Relaxed surfaces of SiAl2Ni2 (P-3m1)

Miller indices refer to the conventional cell with roughly a = 3.9 Å, c = 4.8 Å. A slab's termination, or an adsorbate's site, needn't be the most stable one. Unless it was free, the lattice is the bulk crystal's, which may come from another functional.

A (11-20) slab (8 Al, 8 Ni and 4 Si atoms), relaxed in RPBE:
20
Lattice="4.9879 0 0 0 6.865 0 0 0 19.9253" pbc="T T F"
Al 1.751 2.316 6.941
Al 3.237 4.549 6.941
Si 0 0 7.006
Ni 4.279 2.253 7.042
Ni 0.709 4.612 7.042
Al 3.206 1.145 8.928
Si 0 3.433 8.924
Al 1.782 5.72 8.928
Ni 0.723 1.128 9.033
Ni 4.265 5.738 9.033
Ni 4.265 2.305 10.892
Ni 0.723 4.56 10.892
Si 0 0 11.002
Al 1.782 2.288 10.998
Al 3.206 4.577 10.998
Ni 0.709 1.18 12.884
Si 0 3.433 12.919
Ni 4.279 5.685 12.884
Al 3.237 1.117 12.984
Al 1.751 5.748 12.984

A (11-20) slab with H added as an adsorbate (8 Al, 1 H, 8 Ni and 4 Si atoms), relaxed in RPBE with the first 10 atoms held:
21
Lattice="4.9879 0 0 0 6.865 0 0 0 19.9253" pbc="T T F"
Al 1.751 2.316 5.691
Al 3.237 4.549 5.691
Si 0 0 5.756
Ni 4.279 2.253 5.792
Ni 0.709 4.612 5.792
Al 3.206 1.145 7.678
Si 0 3.433 7.674
Al 1.782 5.72 7.678
Ni 0.723 1.128 7.783
Ni 4.265 5.738 7.783
Si 0.011 -0.001 9.725
Al 1.76 2.292 9.737
Ni 4.262 2.301 9.676
Ni 0.729 4.571 9.691
Al 3.229 4.575 9.741
Ni 0.686 1.147 11.689
Al 3.21 1.145 11.686
Si 0.005 3.422 11.7
Al 1.786 5.722 11.712
Ni 4.303 5.715 11.691
H 0.308 6.691 12.713

A (11-20) slab with H added as an adsorbate (8 Al, 1 H, 8 Ni and 4 Si atoms), relaxed in RPBE with the first 10 atoms held:
21
Lattice="4.9879 0 0 0 6.865 0 0 0 19.9253" pbc="T T F"
Al 1.751 2.316 5.691
Al 3.237 4.549 5.691
Si 0 0 5.756
Ni 4.279 2.253 5.792
Ni 0.709 4.612 5.792
Al 3.206 1.145 7.678
Si 0 3.433 7.674
Al 1.782 5.72 7.678
Ni 0.723 1.128 7.783
Ni 4.265 5.738 7.783
Al 1.788 2.281 9.706
Ni 4.273 2.288 9.695
Ni 0.721 4.546 9.654
Al 3.209 4.578 9.721
Si 0.041 0 9.766
Ni 4.251 5.694 11.635
Ni 0.768 1.255 11.692
Si 4.876 3.461 11.677
Al 1.733 5.712 11.711
Al 3.263 1.099 11.752
H 1.841 1.703 12.774

A (11-20) slab with H added as an adsorbate (8 Al, 1 H, 8 Ni and 4 Si atoms), relaxed in RPBE with the first 10 atoms held:
21
Lattice="4.9879 0 0 0 6.865 0 0 0 19.9253" pbc="T T F"
Al 1.751 2.316 5.691
Al 3.237 4.549 5.691
Si 0 0 5.756
Ni 4.279 2.253 5.792
Ni 0.709 4.612 5.792
Al 3.206 1.145 7.678
Si 0 3.433 7.674
Al 1.782 5.72 7.678
Ni 0.723 1.128 7.783
Ni 4.265 5.738 7.783
Al 1.797 2.257 9.727
Ni 4.271 2.315 9.675
Ni 0.715 4.546 9.676
Al 3.204 4.573 9.692
Si 4.967 6.863 9.766
Ni 0.736 1.187 11.644
Al 3.258 1.105 11.748
Si 0.104 3.406 11.692
Ni 4.225 5.613 11.661
Al 1.738 5.79 11.657
H 3.953 4.309 12.608

A (11-20) slab with H added as an adsorbate (8 Al, 1 H, 8 Ni and 4 Si atoms), relaxed in RPBE with the first 10 atoms held:
21
Lattice="4.9879 0 0 0 6.865 0 0 0 19.9253" pbc="T T F"
Al 1.751 2.316 5.691
Al 3.237 4.549 5.691
Si 0 0 5.756
Ni 4.279 2.253 5.792
Ni 0.709 4.612 5.792
Al 3.206 1.145 7.678
Si 0 3.433 7.674
Al 1.782 5.72 7.678
Ni 0.723 1.128 7.783
Ni 4.265 5.738 7.783
Si 0 0 9.712
Al 1.786 2.279 9.725
Ni 4.256 2.312 9.681
Ni 0.732 4.553 9.681
Al 3.202 4.586 9.725
Ni 0.723 1.142 11.584
Si 0 3.433 11.616
Ni 4.265 5.723 11.584
Al 3.228 1.09 11.682
Al 1.76 5.775 11.682
H 0 3.433 13.136

A (01-11) slab (6 Al, 6 Ni and 3 Si atoms), relaxed in RPBE:
15
Lattice="3.9635 0 0 -1.9818 6.0549 0 0 0 21.4061" pbc="T T F"
Al 1.982 3.48 7.153
Ni 0 4.873 7.449
Si 0 0.029 7.855
Ni 1.982 1.253 8.386
Al 0 2.725 8.715
Al 0 5.26 9.829
Ni 0 0.714 10.193
Si 1.982 1.946 10.703
Ni 0 3.178 11.213
Al 1.982 4.687 11.577
Al 0 1.167 12.691
Ni 1.982 2.639 13.02
Si 0 3.863 13.551
Ni 1.982 5.073 13.957
Al 1.982 0.412 14.253

A (01-11) slab with H added as an adsorbate (12 Al, 1 H, 12 Ni and 6 Si atoms), relaxed in RPBE with the first 16 atoms held:
31
Lattice="1.9818 6.0549 0 -7.927 0 0 0 0 21.4061" pbc="T T F"
Al -5.945 3.48 5.903
Al -1.982 3.48 5.903
Ni -3.964 4.873 6.199
Ni 0 4.873 6.199
Si -3.964 0.029 6.605
Si 0 0.029 6.605
Ni -5.945 1.253 7.136
Ni -1.982 1.253 7.136
Al -3.964 2.725 7.465
Al 0 2.725 7.465
Al -3.964 5.26 8.579
Al 0 5.26 8.579
Ni -3.964 0.714 8.943
Ni 0 0.714 8.943
Si -5.945 1.946 9.453
Si -1.982 1.946 9.453
Ni -3.961 3.183 9.971
Ni -0.001 3.171 9.96
Al -5.953 4.685 10.299
Al -1.97 4.676 10.305
Al -4.051 1.153 11.471
Al 0.086 1.151 11.466
Ni -1.986 2.615 11.743
Ni -5.944 2.668 11.734
Si -0.003 3.825 12.323
Si -3.96 3.904 12.294
Ni -1.967 5.036 12.661
Ni -5.959 5.05 12.658
Al -1.982 0.387 12.888
Al -5.946 0.468 13.279
H -5.946 0.781 14.853

A (01-11) slab with H added as an adsorbate (12 Al, 1 H, 12 Ni and 6 Si atoms), relaxed in RPBE with the first 16 atoms held:
31
Lattice="1.9818 6.0549 0 -7.927 0 0 0 0 21.4061" pbc="T T F"
Al -5.945 3.48 5.903
Al -1.982 3.48 5.903
Ni -3.964 4.873 6.199
Ni 0 4.873 6.199
Si -3.964 0.029 6.605
Si 0 0.029 6.605
Ni -5.945 1.253 7.136
Ni -1.982 1.253 7.136
Al -3.964 2.725 7.465
Al 0 2.725 7.465
Al -3.964 5.26 8.579
Al 0 5.26 8.579
Ni -3.964 0.714 8.943
Ni 0 0.714 8.943
Si -5.945 1.946 9.453
Si -1.982 1.946 9.453
Ni -3.969 3.171 9.968
Ni 0.01 3.186 9.959
Al -1.975 4.669 10.306
Al -5.943 4.702 10.385
Al -3.988 1.162 11.435
Al 0.017 1.178 11.41
Ni -5.944 2.632 11.795
Ni -1.98 2.625 11.776
Si -3.958 3.867 12.284
Si 0.008 3.872 12.305
Ni -1.987 5.068 12.669
Ni -5.955 5.127 12.83
Al -2 0.408 12.943
Al -5.947 0.399 13.053
H -5.317 5.924 14.117

A (01-11) slab with H added as an adsorbate (12 Al, 1 H, 12 Ni and 6 Si atoms), relaxed in RPBE with the first 16 atoms held:
31
Lattice="1.9818 6.0549 0 -7.927 0 0 0 0 21.4061" pbc="T T F"
Al -5.945 3.48 5.903
Al -1.982 3.48 5.903
Ni -3.964 4.873 6.199
Ni 0 4.873 6.199
Si -3.964 0.029 6.605
Si 0 0.029 6.605
Ni -5.945 1.253 7.136
Ni -1.982 1.253 7.136
Al -3.964 2.725 7.465
Al 0 2.725 7.465
Al -3.964 5.26 8.579
Al 0 5.26 8.579
Ni -3.964 0.714 8.943
Ni 0 0.714 8.943
Si -5.945 1.946 9.453
Si -1.982 1.946 9.453
Ni -3.969 3.173 9.977
Ni 0.002 3.183 9.951
Al -1.988 4.667 10.306
Al -5.944 4.702 10.384
Al -3.941 1.16 11.436
Al -0.014 1.178 11.409
Ni -5.946 2.633 11.782
Ni -1.985 2.622 11.79
Si -3.97 3.872 12.315
Si -0.002 3.863 12.277
Ni -1.972 5.067 12.669
Ni -5.934 5.124 12.827
Al -5.927 0.405 12.947
Al -1.977 0.396 13.045
H 1.358 5.92 14.117
